Relaxed surfaces of CaC2 (Pa-3)

Miller indices refer to the conventional cell with roughly a = 5.8 Å. A slab's termination, or an adsorbate's site, needn't be the most stable one. Unless it was free, the lattice is the bulk crystal's, which may come from another functional.

A (100) slab (16 C and 8 Ca atoms), relaxed in r2SCAN:
24
Lattice="5.8303 0 0 0 5.8303 0 0 0 24.4853" pbc="T T F"
C 2.479 2.479 8.055
C 0.436 5.394 8.055
C 5.379 0.424 8.204
Ca 0.01 2.909 8.241
C 3.367 3.339 8.204
Ca 2.905 5.824 8.241
C 2.454 0.428 10.849
C 0.462 3.343 10.849
Ca 5.82 0.002 10.861
C 5.386 2.496 10.943
Ca 2.925 2.917 10.861
C 3.359 5.411 10.943
C 2.471 2.496 13.543
C 0.444 5.411 13.543
Ca 2.905 0.002 13.624
C 5.369 0.428 13.636
Ca 0.01 2.917 13.624
C 3.377 3.343 13.636
Ca 2.925 2.909 16.244
Ca 5.82 5.824 16.244
C 2.463 0.424 16.282
C 0.452 3.339 16.282
C 5.394 2.479 16.43
C 3.351 5.394 16.43
